Relaxed structures from a DFT study of an N vacancy near the interface of SiO2 on Si3N4

They can include metastable forms and reference structures, such as a clean host or a free molecule. Learned potentials proposed many of the starting structures, and made any amorphous part.

A periodic cell (H11N80O75Si97, charge -3), relaxed in r2SCAN:
263
Lattice="11.3 0 0 0 11.3 0 0.0291 0.0511 25.4063" pbc="T T T"
O 6.33 10.158 0.1
O 9.02 5.918 0.34
N 1.803 6.502 0.35
Si 6.87 8.631 0.257
Si 3.223 9.742 0.282
O 10.473 10.633 0.289
N 10.718 7.884 0.399
Si 9.637 2.301 0.698
O 4.999 5.934 0.768
N 4.188 8.387 0.813
N 1.665 9.293 0.818
O 11.087 3.016 0.898
N 3.8 11.182 0.994
Si 1.14 2.066 1.062
Si 6.136 4.817 1.073
Si 5.527 10.95 1.227
N 8.303 3.144 1.272
Si 3.474 3.871 1.333
Si 10.006 6.645 1.411
N 6.28 1.085 1.554
O 2.556 2.571 1.641
N 5.09 3.541 1.689
N 9.264 0.913 1.829
N 6.622 7.983 1.836
Si 10.613 11.166 1.863
N 11.221 5.558 1.988
Si 1.544 6.186 1.993
Si 7.774 1.643 2.058
N 0.639 0.945 2.209
N 2.726 5.002 2.344
N 7.124 5.301 2.399
Si 5.037 8.453 2.404
Si 1.299 9.223 2.537
Si 5.522 2.189 2.686
N 5.22 10.113 2.735
Si 8.063 3.93 2.817
N 10.971 9.79 2.781
Si 3.765 11.075 2.805
N 9.135 7.146 2.861
Si 7.372 6.931 2.984
H 10.254 9.1 2.974
N 1.506 7.593 3.098
N 7.074 2.578 3.384
Si 11.004 4.658 3.449
N 2.381 10.258 3.359
N 4.295 1.313 3.544
H 3.457 7.239 3.537
N 0.908 3.475 3.722
N 9.551 3.819 3.688
N 4.406 7.53 3.703
Si 0.715 1.751 3.849
Si 2.405 4.303 3.882
H 9.695 1.708 4.289
Si 9.649 6.743 4.506
N 10.556 1.288 4.591
N 11.174 6.048 4.616
N 6.771 7.306 4.591
N 2.442 5.723 4.769
Si 1.355 6.976 4.82
N 1.976 1.157 4.852
N 3.436 3.535 4.994
N 8.484 5.531 5.002
Si 1.999 10.717 5.008
Si 3.547 1.865 5.072
H 7.431 2.534 5.207
Si 5.19 7.188 5.229
Si 9.111 4.038 5.439
H 5.849 10.869 5.405
N 0.451 10.196 5.524
N 9.177 7.777 5.752
Si 10.562 0.183 5.851
N 8.128 2.753 5.921
Si 7.754 6.733 5.936
N 3.307 10.217 5.931
Si 3.321 4.99 6.008
N 4.872 5.638 6.097
N 1.823 7.734 6.337
N 9.115 10.689 6.291
H 10.913 5.026 6.417
Si 4.764 11.012 6.394
N 4.376 1.434 6.519
N 4.984 8.291 6.545
N 10.258 4.291 6.651
Si 9.215 9.005 6.86
Si 3.3 8.721 7.075
N 2.213 5.088 7.336
Si 0.517 10.112 7.28
N 11.264 0.507 7.365
N 7.154 6.324 7.394
Si 7.581 2.488 7.519
Si 5.899 5.222 7.492
N 6.13 3.443 7.675
N 7.672 9.232 7.663
Si 8.167 10.919 7.721
N 7.02 0.891 7.845
Si 1.846 6.706 7.804
Si 6.016 8.782 7.87
N 10.614 9.013 7.886
N 5.218 10.354 7.927
Si 4.742 2.413 7.978
Si 10.399 3.658 8.215
N 0.691 2.987 8.264
N 9.091 2.567 8.409
N 3.232 7.423 8.397
Si 0.777 1.31 8.58
Si 2.017 3.983 8.611
Si 2.329 10.172 8.607
N 3.364 3.056 8.756
N 5.038 5.419 8.944
Si 5.867 0.179 8.985
N 2.309 0.6 8.98
N 0.516 6.773 8.952
N 8.981 11.108 9.222
Si 0.027 8.384 9.301
N 4.915 1.437 9.45
Si 4.399 6.88 9.489
N 5.6 8.148 9.506
Si 9.48 1.419 9.622
N 10.299 4.617 9.64
H 5.3 4.759 9.663
N 1.437 9.294 9.791
N 11.125 1.205 10.027
Si 3.269 1.765 9.961
H 9.362 4.815 9.959
N 1.771 4.734 10.165
Si 0.28 5.58 10.227
N 6.514 10.598 10.301
Si 8.087 11.131 10.671
N 10.719 8.556 10.919
Si 5.861 9.11 10.875
N 8.43 1.553 10.965
N 3.912 6.426 11.095
H 8.696 6.804 11.209
Si 2.998 4.896 11.374
Si 1.032 9.171 11.406
Si 0.663 1.046 11.494
N 3.759 3.434 11.73
Si 9.906 7.368 11.827
N 11.151 6.129 11.862
O 7.02 8.716 11.998
N 4.456 9.149 11.961
N 0.952 10.683 12.193
Si 3.718 7.605 12.305
N 8.682 10.75 12.271
N 1.974 7.99 12.375
Si 9.013 1.173 12.508
N 10.666 1.625 12.669
O 2.237 5.379 12.78
Si 1.149 6.556 12.909
O 5.69 4.689 13.023
Si 7.412 9.939 13.025
N 6.059 11.055 13.084
Si 4.519 3.514 13.226
Si 4.583 10.225 13.332
N 9.602 8.056 13.38
H 10.176 8.883 13.509
O 3.236 11.106 13.545
O 7.987 1.644 13.703
O 5.36 2.232 13.74
Si 1.659 10.735 13.735
N 4.622 7.032 13.805
Si 6.466 1.14 14.005
Si 5.973 5.939 13.975
O 7.423 6.735 14.008
Si 0.077 1.899 14.151
O 1.147 3.099 14.223
O 0.832 6.836 14.51
O 0.891 0.561 14.594
Si 8.393 7.931 14.566
O 3.594 3.762 14.653
O 1.44 9.427 14.654
N 7.568 9.441 14.684
N 4.828 9.547 14.941
O 10.258 2.204 15.268
Si 4.482 7.919 15.268
Si 2.241 3.302 15.403
O 6.142 5.171 15.42
Si 1.488 8.014 15.416
O 6.394 0.515 15.53
Si 6.278 10.177 15.647
O 3.004 7.671 15.863
O 9.085 7.783 16.033
O 2.401 1.871 16.248
O 5.567 7.425 16.415
O 1.506 4.351 16.484
Si 10.247 1.981 16.846
Si 6.28 6.005 16.778
O 10.435 5.742 16.853
O 0.762 8.228 16.854
O 8.747 1.538 17.19
O 0.075 0.926 17.3
Si 9.268 6.779 17.271
O 6.176 9.948 17.277
Si 1.687 0.879 17.352
Si 0.193 4.651 17.414
O 7.778 6.126 17.414
O 1.97 10.553 17.471
O 10.597 3.331 17.641
O 5.438 5.171 17.847
Si 1.204 9.228 18.059
O 4.684 2.788 18.389
Si 7.965 1.791 18.563
O 7.272 3.258 18.606
Si 5.838 10.765 18.629
O 2.257 1.546 18.73
O 9.675 7.481 18.7
O 11.095 9.691 18.733
O 4.378 0.151 18.776
O 6.824 0.711 18.755
Si 5.793 3.911 18.768
O 0.59 5.141 18.896
Si 3.818 1.634 19.131
O 2.082 8.365 19.158
Si 9.988 8.836 19.549
O 9.05 1.503 19.72
O 8.57 9.579 19.778
O 6.037 9.841 19.958
O 5.739 4.575 20.239
O 3.835 6.542 20.197
Si 0.729 4.978 20.491
Si 2.503 7.459 20.454
O 3.907 2.109 20.676
O 1.827 3.806 20.707
O 1.318 6.437 20.941
Si 7.381 9.839 20.866
Si 4.83 5.605 21.098
O 10.616 8.741 21.055
Si 8.979 0.989 21.25
O 10.64 4.55 21.271
Si 3.114 3.244 21.51
O 7.681 11.319 21.512
O 10.259 0.067 21.595
O 2.886 8.459 21.68
O 8.959 2.405 22.041
O 3.959 4.551 21.977
O 5.782 6.545 21.977
O 7.279 8.705 22.014
Si 10.851 9.959 22.136
O 1.131 10.26 22.353
Si 10.04 3.556 22.454
O 2.647 2.465 22.818
Si 6.806 7.404 22.889
Si 2.196 9.187 22.943
O 11.292 2.69 22.968
O 8.092 6.485 23.256
O 10.126 9.475 23.485
Si 1.397 2.955 23.692
O 9.332 4.34 23.677
O 1.438 4.638 23.738
O 1.271 8.124 23.75
O 3.669 6.565 23.994
O 3.24 9.802 24.023
Si 8.334 5.374 24.434
N 6.108 7.793 24.393
Si 2.527 5.53 24.586
H 9.545 1.848 24.736
O 1.476 1.886 24.902
O 6.914 4.782 24.988
Si 4.692 7.187 25.14
Si 9.956 9.289 25.086
O 3.336 4.259 25.179
O 8.44 8.874 25.326
Si 1.07 8.003 25.357

A periodic cell (H11N80O75Si97, charge +3), relaxed in HSE06:
263
Lattice="11.3 0 0 0 11.3 0 0.0291 0.0511 25.4063" pbc="T T T"
Si 1.074 7.942 -0.001
Si 6.892 8.604 0.235
O 6.311 10.119 0.151
N 1.829 6.472 0.348
Si 3.236 9.716 0.319
O 9.02 5.888 0.374
O 10.542 10.556 0.358
N 10.749 7.861 0.456
Si 9.676 2.221 0.703
O 5.015 5.907 0.8
N 4.216 8.351 0.811
N 1.713 9.257 0.935
O 11.114 2.921 1.007
Si 1.192 2.006 1.071
Si 6.149 4.783 1.07
N 3.791 11.119 1.137
N 8.326 3.05 1.286
Si 3.513 3.821 1.312
Si 5.53 10.878 1.302
Si 10.041 6.596 1.397
N 6.3 0.997 1.64
O 2.587 2.54 1.7
N 5.117 3.492 1.723
N 6.651 7.939 1.83
N 9.315 0.849 1.873
Si 10.667 11.096 1.902
N 11.243 5.494 2.001
Si 1.56 6.119 1.954
Si 7.812 1.557 2.078
N 0.735 0.851 2.242
N 2.76 4.96 2.338
N 7.135 5.252 2.429
Si 5.056 8.384 2.356
Si 1.345 9.17 2.621
Si 5.553 2.138 2.706
Si 8.061 3.862 2.776
N 5.227 10.014 2.83
Si 7.429 6.891 2.922
N 9.18 7.066 2.905
N 11.033 9.766 2.92
Si 3.786 10.976 2.911
H 10.326 9.039 2.975
N 1.503 7.517 3.093
N 7.106 2.52 3.416
Si 11.016 4.583 3.426
H 3.681 6.806 3.44
N 4.33 1.237 3.628
N 2.442 10.126 3.649
N 9.524 3.827 3.714
N 4.419 7.45 3.681
Si 0.743 1.673 3.823
N 0.917 3.398 3.751
Si 2.416 4.216 3.823
H 9.754 1.779 4.013
N 10.506 1.3 4.482
Si 9.679 6.667 4.522
N 6.862 7.316 4.574
N 2.432 5.626 4.738
N 11.185 5.952 4.653
Si 1.356 6.869 4.7
N 1.977 1.118 4.955
Si 3.539 1.841 5.043
N 3.475 3.499 4.985
H 7.499 2.404 5.112
Si 5.282 7.168 5.117
N 8.487 5.497 5.163
Si 1.869 10.707 5.174
Si 9.096 3.959 5.42
Si 10.28 0.35 5.805
N 9.277 7.749 5.832
N 0.32 10.442 5.768
N 8.123 2.637 5.909
Si 3.325 4.946 5.944
Si 7.813 6.798 5.912
H 5.529 10.638 5.86
N 4.857 5.673 6.056
N 1.889 7.642 6.207
H 10.961 4.859 6.309
N 8.944 10.679 6.28
N 5.109 8.287 6.505
N 4.209 1.468 6.622
N 10.27 4.182 6.616
N 2.983 10.096 6.586
Si 3.413 8.366 6.765
Si 9.284 9.058 6.848
Si 4.493 11.079 6.782
N 10.678 0.875 7.396
N 2.308 5.098 7.379
Si 5.815 5.258 7.419
N 7.019 6.537 7.399
Si 7.48 2.464 7.458
Si 0.248 10.664 7.457
N 6.064 3.508 7.551
Si 1.846 6.719 7.72
N 7.708 9.158 7.734
Si 8.018 10.877 7.742
N 6.786 0.816 7.807
Si 6.359 8.119 7.84
Si 4.703 2.493 7.928
N 10.7 9.266 7.96
Si 10.254 3.791 8.232
N 1.573 0.234 8.273
N 3.239 7.566 8.292
N 0.593 3.127 8.382
Si 0.475 1.484 8.514
N 8.871 2.762 8.497
N 4.407 10.76 8.504
Si 2.728 10.373 8.57
Si 1.968 4.041 8.657
N 3.329 3.066 8.863
N 5.012 5.478 8.918
N 0.573 6.889 8.883
Si 5.735 0.332 9.164
Si 0.233 8.529 9.226
N 8.824 11.231 9.226
Si 4.368 6.967 9.449
N 5.648 8.133 9.46
Si 9.28 1.551 9.617
N 5.245 1.862 9.617
N 10.221 4.828 9.595
N 1.796 9.376 9.631
H 5.621 5.132 9.656
H 9.324 4.959 10.039
N 10.984 1.299 10.073
N 1.731 4.84 10.17
Si 0.239 5.73 10.19
Si 4.092 2.789 10.326
N 6.443 10.655 10.302
Si 7.992 11.22 10.711
N 10.989 8.779 10.837
Si 5.885 9.133 10.848
H 8.851 7.211 10.937
N 8.289 1.647 10.999
N 3.892 6.516 11.037
Si 1.304 9.264 11.289
Si 2.907 5.122 11.366
Si 11.285 0.695 11.577
N 3.745 3.587 11.727
Si 10.005 7.655 11.73
N 11.173 6.339 11.783
O 7.073 8.789 11.925
N 4.489 9.189 11.893
N 1.065 10.812 12.079
Si 3.796 7.666 12.32
N 2.07 8.09 12.324
N 8.645 10.862 12.277
Si 8.804 1.296 12.577
N 10.491 1.619 12.741
O 2.206 5.491 12.774
Si 1.138 6.715 12.896
O 5.637 4.737 12.992
Si 7.412 9.962 13.048
N 6.063 11.094 13.043
N 9.593 8.256 13.279
Si 4.607 10.246 13.312
Si 4.52 3.612 13.379
O 3.26 11.155 13.425
O 5.228 2.215 13.647
H 10.251 8.958 13.601
N 4.661 7.067 13.74
Si 1.708 10.811 13.727
O 7.831 1.78 13.754
Si 6.039 6.003 13.94
O 7.472 6.79 13.853
Si 6.355 1.154 14.045
Si 11.313 1.947 14.206
O 1.117 3.111 14.163
O 0.775 6.993 14.445
O 0.839 0.592 14.49
Si 8.42 7.966 14.518
O 3.501 3.831 14.625
O 1.466 9.484 14.567
N 7.534 9.452 14.677
N 4.809 9.556 14.884
Si 4.476 7.927 15.239
O 10.206 2.244 15.292
O 6.22 5.211 15.339
Si 2.152 3.318 15.433
Si 1.477 8.105 15.425
O 6.287 0.515 15.525
Si 6.232 10.172 15.688
O 2.985 7.662 15.75
O 9.153 7.76 15.924
O 2.345 1.874 16.186
O 5.573 7.416 16.326
O 1.441 4.37 16.461
Si 6.307 6.007 16.749
O 0.785 8.325 16.842
Si 10.207 2.003 16.896
O 10.447 5.779 16.854
O 8.72 1.534 17.203
O 0.071 0.96 17.253
Si 9.289 6.828 17.252
O 6.096 9.937 17.279
Si 1.674 0.91 17.381
O 7.787 6.201 17.353
Si 0.158 4.676 17.464
O 1.966 10.595 17.469
O 10.56 3.359 17.653
O 5.451 5.127 17.741
Si 1.206 9.283 18.111
O 4.676 2.788 18.359
Si 7.934 1.782 18.589
O 7.255 3.251 18.599
O 9.672 7.564 18.644
O 6.799 0.691 18.712
O 2.262 1.613 18.704
Si 5.781 3.91 18.744
O 11.091 9.74 18.744
Si 5.798 10.761 18.668
O 4.346 0.158 18.789
O 0.587 5.144 18.923
Si 3.821 1.654 19.14
O 2.079 8.401 19.175
Si 9.975 8.886 19.561
O 9.015 1.493 19.738
O 8.55 9.597 19.789
O 6.021 9.832 19.972
O 5.711 4.631 20.173
O 3.833 6.593 20.222
Si 0.738 4.994 20.528
Si 2.498 7.493 20.485
O 3.917 2.131 20.671
O 1.837 3.827 20.732
O 1.315 6.463 20.949
Si 7.367 9.845 20.885
Si 4.828 5.628 21.087
O 10.611 8.772 21.058
Si 8.949 0.993 21.276
O 10.659 4.553 21.31
Si 3.131 3.259 21.516
O 7.65 11.326 21.528
O 10.224 0.072 21.636
O 2.863 8.493 21.718
O 3.982 4.561 21.974
O 5.804 6.53 21.979
O 7.29 8.701 22.027
O 8.958 2.414 22.054
Si 10.837 9.974 22.153
O 1.109 10.289 22.399
Si 10.052 3.545 22.467
O 2.669 2.462 22.819
Si 6.831 7.385 22.869
O 11.29 2.668 23.005
Si 2.188 9.236 22.974
O 8.107 6.466 23.281
O 10.135 9.458 23.515
Si 1.411 2.928 23.679
O 9.36 4.31 23.722
O 1.452 4.608 23.768
O 1.293 8.175 23.823
O 3.693 6.535 24.008
O 3.222 9.843 24.086
Si 8.353 5.347 24.433
N 6.139 7.761 24.398
Si 2.556 5.493 24.57
H 9.616 1.767 24.745
O 1.515 1.881 24.921
O 6.947 4.744 25.026
Si 4.728 7.145 25.127
Si 9.98 9.253 25.096
O 3.372 4.228 25.181
O 8.468 8.879 25.398

A periodic cell (H11N80O75Si97, charge +2, net moment 1 μB), relaxed in HSE06:
263
Lattice="11.3 0 0 0 11.3 0 0.0291 0.0511 25.4063" pbc="T T T"
Si 1.075 7.946 0.007
Si 6.892 8.612 0.238
O 6.312 10.127 0.154
Si 3.239 9.721 0.327
O 9.025 5.894 0.372
N 1.828 6.474 0.355
O 10.543 10.562 0.36
N 10.749 7.864 0.456
Si 9.675 2.224 0.708
O 5.02 5.91 0.798
N 4.219 8.355 0.813
N 1.714 9.261 0.937
O 11.116 2.922 1
Si 1.193 2.007 1.076
Si 6.153 4.785 1.075
N 3.793 11.124 1.141
N 8.33 3.06 1.291
Si 3.514 3.823 1.319
Si 5.531 10.884 1.308
Si 10.042 6.6 1.404
N 6.301 1.005 1.644
O 2.591 2.538 1.697
N 5.12 3.496 1.726
N 6.654 7.944 1.828
N 9.312 0.852 1.867
Si 10.667 11.103 1.908
N 11.241 5.495 2.005
Si 1.558 6.121 1.964
Si 7.812 1.566 2.084
N 0.737 0.854 2.244
N 2.756 4.959 2.34
N 7.14 5.259 2.428
Si 5.059 8.389 2.362
Si 1.348 9.176 2.628
Si 5.552 2.142 2.718
Si 8.064 3.87 2.787
N 5.231 10.02 2.831
Si 7.429 6.899 2.928
N 9.181 7.077 2.902
N 11.033 9.768 2.917
Si 3.789 10.985 2.922
H 10.326 9.043 2.981
N 1.502 7.521 3.096
N 7.107 2.528 3.417
Si 11.016 4.588 3.439
H 3.679 6.813 3.439
N 4.336 1.243 3.641
N 2.444 10.133 3.648
N 0.917 3.401 3.75
N 9.524 3.828 3.725
N 4.422 7.453 3.676
Si 0.752 1.674 3.834
Si 2.417 4.218 3.833
H 9.774 1.847 4.057
N 10.509 1.299 4.477
Si 9.679 6.677 4.524
N 6.859 7.334 4.567
N 2.435 5.631 4.738
N 11.185 5.959 4.652
Si 1.361 6.875 4.71
N 1.989 1.122 4.956
N 3.476 3.505 4.985
Si 3.554 1.849 5.078
H 7.49 2.414 5.133
N 8.476 5.512 5.143
Si 5.279 7.17 5.121
Si 1.879 10.712 5.185
Si 9.081 3.977 5.435
Si 10.282 0.355 5.809
N 9.278 7.757 5.829
N 0.322 10.448 5.76
N 8.116 2.652 5.921
Si 7.809 6.811 5.909
H 5.523 10.649 5.866
Si 3.33 4.951 5.952
N 4.867 5.672 6.037
N 1.889 7.65 6.207
H 10.931 4.901 6.336
N 8.946 10.683 6.28
N 5.107 8.289 6.5
N 4.223 1.492 6.649
N 10.24 4.221 6.634
N 2.989 10.109 6.567
Si 3.412 8.386 6.769
Si 4.495 11.105 6.792
Si 9.286 9.065 6.851
N 10.684 0.88 7.394
N 2.303 5.1 7.374
Si 5.815 5.254 7.417
N 7.017 6.543 7.389
Si 7.463 2.468 7.475
Si 0.254 10.669 7.453
N 6.062 3.517 7.566
Si 1.853 6.721 7.724
N 7.71 9.159 7.728
Si 8.014 10.881 7.744
N 6.792 0.813 7.811
Si 6.358 8.122 7.838
Si 4.684 2.526 8.025
N 10.706 9.27 7.956
Si 10.243 3.798 8.245
N 1.576 0.234 8.256
N 3.237 7.585 8.293
N 0.575 3.143 8.372
Si 0.49 1.498 8.505
N 8.871 2.757 8.499
N 4.416 10.727 8.498
Si 2.736 10.387 8.592
Si 1.975 4.033 8.662
N 3.285 3.037 8.89
N 4.969 5.485 8.873
N 0.574 6.895 8.88
Si 5.718 0.349 9.172
Si 0.235 8.533 9.226
N 8.837 11.22 9.223
Si 4.368 6.963 9.445
N 5.652 8.129 9.455
Si 9.29 1.541 9.609
N 5.195 1.856 9.613
N 10.213 4.84 9.603
H 5.389 4.951 9.625
N 1.793 9.387 9.639
H 9.318 4.984 10.044
N 10.996 1.3 10.063
N 1.728 4.846 10.166
Si 0.247 5.729 10.19
N 6.447 10.65 10.293
Si 3.767 2.386 10.438
Si 7.995 11.215 10.703
N 10.989 8.774 10.838
Si 5.887 9.13 10.839
H 8.854 7.204 10.942
N 8.304 1.637 10.993
N 3.897 6.507 11.028
Si 2.94 5.072 11.35
Si 1.303 9.261 11.294
Si 0.024 0.716 11.566
N 3.746 3.573 11.708
Si 10.012 7.648 11.73
N 11.178 6.336 11.785
O 7.072 8.782 11.922
N 4.493 9.178 11.891
N 1.056 10.801 12.091
Si 3.8 7.648 12.309
N 2.075 8.09 12.328
N 8.643 10.852 12.272
Si 8.813 1.283 12.567
N 10.502 1.614 12.734
O 2.227 5.493 12.756
Si 1.155 6.702 12.885
O 5.646 4.72 12.997
Si 7.409 9.959 13.038
N 6.061 11.086 13.041
Si 4.496 3.593 13.312
N 9.599 8.246 13.281
Si 4.605 10.236 13.303
O 3.256 11.134 13.443
O 5.223 2.21 13.65
H 10.248 8.959 13.596
O 7.838 1.768 13.744
N 4.668 7.058 13.74
Si 1.703 10.802 13.728
Si 6.038 5.982 13.935
O 7.473 6.78 13.856
Si 6.352 1.156 14.03
Si 0.017 1.942 14.198
O 1.107 3.117 14.169
O 0.79 6.976 14.442
O 0.849 0.593 14.498
Si 8.418 7.961 14.509
O 3.509 3.821 14.611
O 1.445 9.481 14.577
N 7.538 9.448 14.67
N 4.815 9.55 14.882
Si 4.484 7.921 15.231
O 10.204 2.227 15.286
O 6.231 5.213 15.349
Si 2.167 3.324 15.415
Si 1.481 8.094 15.416
O 6.296 0.515 15.516
Si 6.238 10.173 15.672
O 2.992 7.668 15.751
O 9.148 7.759 15.923
O 2.351 1.881 16.187
O 5.57 7.418 16.337
O 1.454 4.372 16.457
Si 6.31 6.013 16.748
O 0.794 8.313 16.842
Si 10.214 2.001 16.887
O 10.453 5.782 16.855
O 8.729 1.533 17.209
Si 9.291 6.829 17.247
O 0.076 0.96 17.261
O 6.11 9.944 17.271
Si 1.682 0.913 17.372
Si 0.168 4.676 17.449
O 7.79 6.203 17.365
O 1.971 10.595 17.466
O 10.566 3.361 17.638
O 5.46 5.135 17.751
Si 1.214 9.28 18.1
O 4.685 2.791 18.367
Si 7.943 1.785 18.59
O 7.264 3.254 18.606
O 9.677 7.564 18.643
O 6.808 0.695 18.721
O 2.27 1.608 18.702
Si 5.791 3.915 18.746
O 11.101 9.737 18.743
Si 5.809 10.762 18.656
O 4.357 0.159 18.787
O 0.591 5.136 18.917
Si 3.828 1.654 19.137
O 2.086 8.405 19.176
Si 9.984 8.884 19.556
O 9.023 1.496 19.742
O 8.561 9.6 19.789
O 6.03 9.832 19.964
O 5.719 4.631 20.18
O 3.836 6.593 20.224
Si 0.74 4.992 20.52
Si 2.5 7.494 20.483
O 3.917 2.128 20.672
O 1.839 3.827 20.731
O 1.316 6.461 20.941
Si 7.373 9.846 20.88
Si 4.832 5.628 21.089
O 10.617 8.773 21.057
Si 8.956 0.993 21.278
O 10.661 4.552 21.305
Si 3.132 3.258 21.516
O 7.657 11.325 21.528
O 10.23 0.072 21.639
O 2.863 8.489 21.722
O 3.984 4.56 21.972
O 5.804 6.533 21.982
O 7.291 8.702 22.022
O 8.964 2.413 22.059
Si 10.842 9.973 22.155
O 1.115 10.287 22.399
Si 10.056 3.548 22.468
O 2.671 2.466 22.821
Si 6.831 7.389 22.872
O 11.295 2.675 23.006
Si 2.192 9.233 22.979
O 8.107 6.47 23.281
O 10.141 9.46 23.517
Si 1.415 2.933 23.686
O 9.36 4.318 23.716
O 1.456 4.612 23.772
O 1.295 8.175 23.829
O 3.693 6.539 24.013
O 3.224 9.845 24.089
Si 8.355 5.352 24.436
N 6.138 7.77 24.397
Si 2.557 5.497 24.58
H 9.609 1.778 24.747
O 1.518 1.883 24.922
O 6.95 4.747 25.026
Si 4.73 7.151 25.131
Si 9.983 9.258 25.101
O 3.374 4.231 25.186
O 8.467 8.886 25.387
